Relaxed crystal structures

Sb3O4Cl (P2/c), relaxed in r2SCAN:
{"group": "P2/c", "cell": {"a": 9.818, "b": 5.32, "c": 5.643, "beta": 95.23}, "sites": [["Sb", "2e", 0, 0.1796, 0.25], ["Sb", "4g", 0.2931, 0.2938, 0.6995], ["O", "4g", 0.1162, 0.0847, 0.6032], ["O", "4g", 0.2099, 0.4736, 0.9544], ["Cl", "2f", 0.5, 0.2979, 0.25]]}

BaSbO2Cl (Cmcm), relaxed in r2SCAN:
{"group": "Cmcm", "cell": {"a": 5.879, "b": 12.925, "c": 5.544}, "sites": [["Ba", "4c", 0, 0.3721, 0.25], ["Sb", "4c", 0, 0.0689, 0.25], ["Cl", "4c", 0, 0.7482, 0.25], ["O", "8e", 0.2163, 0, 0]]}

CaSbO2Cl (Cmcm), relaxed in r2SCAN:
{"group": "Cmcm", "cell": {"a": 5.518, "b": 11.613, "c": 5.377}, "sites": [["Ca", "4c", 0, 0.3896, 0.25], ["Sb", "4c", 0, 0.0818, 0.25], ["Cl", "4c", 0, 0.742, 0.25], ["O", "8e", 0.2317, 0, 0]]}

CdSbO2Cl (Cmcm), relaxed in r2SCAN:
{"group": "Cmcm", "cell": {"a": 5.547, "b": 11.234, "c": 5.327}, "sites": [["Cd", "4c", 0, 0.3959, 0.25], ["Sb", "4c", 0, 0.0887, 0.25], ["Cl", "4c", 0, 0.7363, 0.25], ["O", "8e", 0.2294, 0, 0]]}

CdSbO2Cl (Pbcm), relaxed in r2SCAN:
{"group": "Pbcm", "cell": {"a": 5.621, "b": 11.642, "c": 5.356}, "sites": [["Cd", "4d", 0.1327, 0.1527, 0.25], ["Sb", "4d", 0.3606, 0.836, 0.25], ["O", "4c", 0.4095, 0.25, 0], ["O", "4c", 0.8622, 0.25, 0], ["Cl", "4d", 0.1691, 0.4811, 0.25]]}

CdSbO2Cl (P21/c), relaxed in r2SCAN:
{"group": "P2_1/c", "cell": {"a": 5.735, "b": 11.953, "c": 5.392, "beta": 87.34}, "sites": [["Cd", "4e", 0.0955, 0.1436, 0.3124], ["Sb", "4e", 0.627, 0.3303, 0.3543], ["O", "4e", 0.4319, 0.2114, 0.1869], ["O", "4e", 0.8559, 0.2533, 0.0585], ["Cl", "4e", 0.1651, 0.4679, 0.2382]]}

CaSbO2Cl (Pbcm), relaxed in r2SCAN:
{"group": "Pbcm", "cell": {"a": 5.537, "b": 11.619, "c": 5.374}, "sites": [["Ca", "4d", 0.2252, 0.1403, 0.25], ["Sb", "4d", 0.2717, 0.8319, 0.25], ["O", "4c", 0.4975, 0.25, 0], ["O", "4c", 0.9594, 0.25, 0], ["Cl", "4d", 0.2332, 0.4904, 0.25]]}

MnSbO2Cl (P21/c), relaxed in r2SCAN:
{"group": "P2_1/c", "cell": {"a": 5.54, "b": 11.692, "c": 5.387, "beta": 85.64}, "sites": [["Mn", "4e", 0.0765, 0.1512, 0.3461], ["Sb", "4e", 0.6145, 0.3334, 0.4006], ["O", "4e", 0.4159, 0.209, 0.2372], ["O", "4e", 0.862, 0.25, 0.093], ["Cl", "4e", 0.1631, 0.4747, 0.2239]]}

MgSbO2Cl (P21/c), no spin, relaxed in r2SCAN:
{"group": "P2_1/c", "cell": {"a": 5.416, "b": 11.705, "c": 5.4, "beta": 85.33}, "sites": [["Mg", "4e", 0.062, 0.1559, 0.3668], ["Sb", "4e", 0.6056, 0.3329, 0.4253], ["O", "4e", 0.4033, 0.2086, 0.261], ["O", "4e", 0.8632, 0.2478, 0.1135], ["Cl", "4e", 0.1619, 0.4769, 0.2204]]}

YSb2O4Cl (P4/mmm), relaxed in r2SCAN:
{"group": "P4/mmm", "cell": {"a": 3.772, "c": 8.792}, "sites": [["Y", "1a", 0, 0, 0], ["Sb", "2h", 0.5, 0.5, 0.2782], ["O", "4i", 0, 0.5, 0.1595], ["Cl", "1b", 0, 0, 0.5]]}
